Relaxed structures from a DFT study of these cases:
- perovskite SrTiO3 with 1 Y for Sr and 1 Al for Ti in 8 formula units; one quasi-random cell, stress-free
- perovskite YAlO3; stress-free

They can include metastable forms, forms that only their symmetry keeps from distorting, and reference structures, such as a clean host or a free molecule. Many lattices were held, and may come from another functional. Learned potentials proposed many of the starting structures, and made any amorphous part.

A crystal, started in the perovskite structure (1 Al, 24 O, 7 Sr, 7 Ti and 1 Y atoms), loosely relaxed in PBEsol with the lattice free:
40
Lattice="7.7203 -0.0002 0.0024 -0.0002 7.7203 -0.0025 0.0024 -0.0025 7.7931" pbc="T T T"
O 5.572 2.112 0.018
Ti 5.745 1.941 1.833
O 7.703 1.867 1.775
Ti 1.934 1.954 1.838
Ti 5.732 5.75 1.838
O 5.84 7.702 1.771
Al 1.918 5.767 1.882
O 7.718 5.816 1.869
O 1.849 7.687 1.861
O 1.911 3.851 2.028
O 3.835 5.792 2.023
O 3.85 1.878 2.192
O 5.789 3.835 2.194
Y 0.024 7.659 3.376
Sr 0.007 3.882 3.818
Sr 3.793 3.892 3.84
Sr 3.802 7.678 3.829
O 6.108 1.577 3.909
O 1.597 1.702 3.884
O 1.738 5.95 3.851
O 5.978 6.087 3.883
O 3.854 1.916 5.586
O 5.793 3.831 5.59
Ti 1.86 1.893 5.736
Ti 5.788 1.898 5.721
O 1.913 3.828 5.683
O 3.857 5.75 5.683
Ti 5.791 5.825 5.736
Ti 1.883 5.803 5.791
O 7.701 5.757 5.943
O 1.955 7.704 5.945
O 7.711 1.928 6.109
O 5.735 7.695 6.105
Sr 3.791 3.894 7.63
Sr 0.011 3.882 7.74
Sr 0.022 7.662 7.699
O 2.128 1.987 7.784
O 5.701 5.558 7.784
O 1.997 5.684 7.765
Sr 3.802 7.674 7.753

A crystal, started in the perovskite structure (AlSr7Ti7YO24), loosely relaxed in PBEsol with the lattice free:
{"group": "R3", "cell": {"a": 10.953, "c": 13.386}, "sites": [["Al", "3a", 0, 0, 0.252], ["O", "9b", 0.0015, 0.2719, 0.4961], ["O", "9b", 0.0021, 0.2158, 0.996], ["O", "9b", 0.0617, 0.1689, 0.6622], ["O", "9b", 0.065, 0.9057, 0.162], ["O", "9b", 0.0683, 0.6692, 0.6666], ["O", "9b", 0.0986, 0.6694, 0.1672], ["O", "9b", 0.1669, 0.1041, 0.8283], ["O", "9b", 0.1677, 0.0689, 0.3318], ["Sr", "3a", 0, 0, 0.5009], ["Sr", "9b", 0.0041, 0.5048, 0.0006], ["Sr", "9b", 0.1665, 0.8307, 0.8362], ["Ti", "3a", 0, 0, 0.7551], ["Ti", "9b", 0.1666, 0.8322, 0.5864], ["Ti", "9b", 0.1673, 0.3365, 0.0846], ["Y", "3a", 0, 0, 0.0251]]}

A crystal, started in the perovskite structure (1 Al, 24 O, 7 Sr, 7 Ti and 1 Y atoms), relaxed in PBEsol with the lattice free:
40
Lattice="7.7098 -0.0046 -0.0011 -0.0046 7.7303 0.0018 -0.0011 0.0018 7.7547" pbc="T T T"
O 2.155 1.988 0.034
O 5.916 5.632 0.006
O 1.803 5.727 0.004
O 5.555 2.106 0.051
Sr 3.801 7.712 0.063
O 5.92 -0.003 1.822
O 7.701 2.012 1.752
Ti 1.918 1.94 1.912
Ti 5.766 1.917 1.897
Al 1.914 5.785 1.931
Ti 5.747 5.763 1.906
O 3.837 5.864 1.853
O 1.769 7.707 1.929
O 1.984 3.867 2.042
O 0.006 5.781 2.107
O 3.856 1.839 2.225
O 5.715 3.861 2.183
Y 0.031 7.555 3.632
Sr 0.019 3.824 3.811
O 6.138 1.618 3.925
O 1.584 1.727 3.912
Sr 3.794 3.953 3.856
O 1.967 5.929 3.867
O 5.74 6.066 3.884
Sr 3.811 7.72 3.902
O 3.864 2.123 5.568
O 5.969 3.9 5.65
O -0.004 6.156 5.609
O 1.754 3.882 5.736
Ti 1.883 1.888 5.791
Ti 5.774 1.864 5.773
Ti 1.898 5.799 5.81
Ti 5.776 5.779 5.779
O 2.131 0.025 5.93
O 3.861 5.662 5.865
O 5.584 0.026 6.063
O 0.004 1.828 6.127
Sr 0.015 3.827 7.746
Sr 3.793 3.912 7.743
Sr 0.009 7.655 7.748

A crystal, started in the perovskite structure (1 Al, 24 O, 7 Sr, 7 Ti and 1 Y atoms), relaxed in r2SCAN+rVV10 with the lattice free:
40
Lattice="7.7242 -0.005 -0.0015 -0.005 7.7403 0.0002 -0.0015 0.0002 7.7587" pbc="T T T"
O 2.143 1.978 0.029
O 5.577 2.102 0.045
Sr 0.017 3.84 0.003
O 5.908 5.642 0.004
O 1.823 5.749 0.009
Sr 3.81 7.715 0.056
O 5.894 -0.003 1.817
O 7.714 1.983 1.757
Ti 1.924 1.943 1.918
Ti 5.781 1.919 1.899
Al 1.918 5.794 1.932
Ti 5.756 5.776 1.912
O 3.84 5.852 1.869
O 1.799 7.715 1.942
O 1.965 3.876 2.025
O 0.008 5.813 2.089
O 3.861 1.866 2.209
O 5.745 3.865 2.167
Y 0.05 7.575 3.655
Sr 0.02 3.846 3.822
O 6.131 1.627 3.919
O 1.601 1.751 3.909
Sr 3.803 3.952 3.857
O 1.955 5.92 3.864
O 5.763 6.063 3.884
Sr 3.823 7.727 3.89
O 3.864 2.101 5.581
O 7.717 6.117 5.629
O 5.953 3.9 5.651
Ti 1.898 1.896 5.798
Ti 5.793 1.868 5.78
O 1.771 3.884 5.751
Ti 1.908 5.804 5.818
Ti 5.788 5.787 5.788
O 2.101 0.02 5.908
O 3.864 5.684 5.86
O 5.611 0.021 6.052
O -0.001 1.834 6.105
Sr 3.804 3.91 7.752
Sr 0.012 7.67 7.758

A crystal, started in the perovskite structure (1 Al, 24 O, 7 Sr, 7 Ti and 1 Y atoms), relaxed in LDA with the lattice free:
40
Lattice="7.6417 -0.007 -0.0032 -0.007 7.6627 -0.0008 -0.0032 -0.0008 7.6728" pbc="T T T"
O 2.14 1.969 0.024
O 5.492 2.084 0.036
Sr 3.763 3.878 -0.001
O 1.777 5.674 0.003
Sr 3.768 7.649 0.067
O 7.63 1.985 1.712
O 3.799 5.805 1.82
O 5.852 7.654 1.786
Ti 1.902 1.919 1.905
Ti 5.719 1.9 1.889
Al 1.896 5.733 1.909
Ti 5.697 5.717 1.892
O 1.755 7.636 1.902
O 1.961 3.831 2.017
O 0.004 5.73 2.086
O 3.818 1.824 2.205
O 5.664 3.82 2.154
Y 0.034 7.497 3.606
Sr 0.018 3.794 3.773
Sr 3.765 3.929 3.816
O 1.955 5.871 3.82
O 5.675 6.007 3.835
O 6.085 1.594 3.869
O 1.551 1.706 3.862
Sr 3.78 7.655 3.865
O 3.818 2.102 5.49
O 7.631 6.096 5.534
O 5.911 3.853 5.579
Ti 1.882 1.882 5.739
Ti 5.73 1.86 5.724
O 1.727 3.841 5.671
Ti 5.724 5.736 5.727
Ti 1.883 5.751 5.749
O 3.82 5.601 5.809
O 2.112 0.018 5.862
O 5.521 0.016 5.991
O 7.636 1.795 6.056
Sr 0.014 3.791 7.666
O 5.87 5.572 7.668
Sr 0.008 7.587 7.667
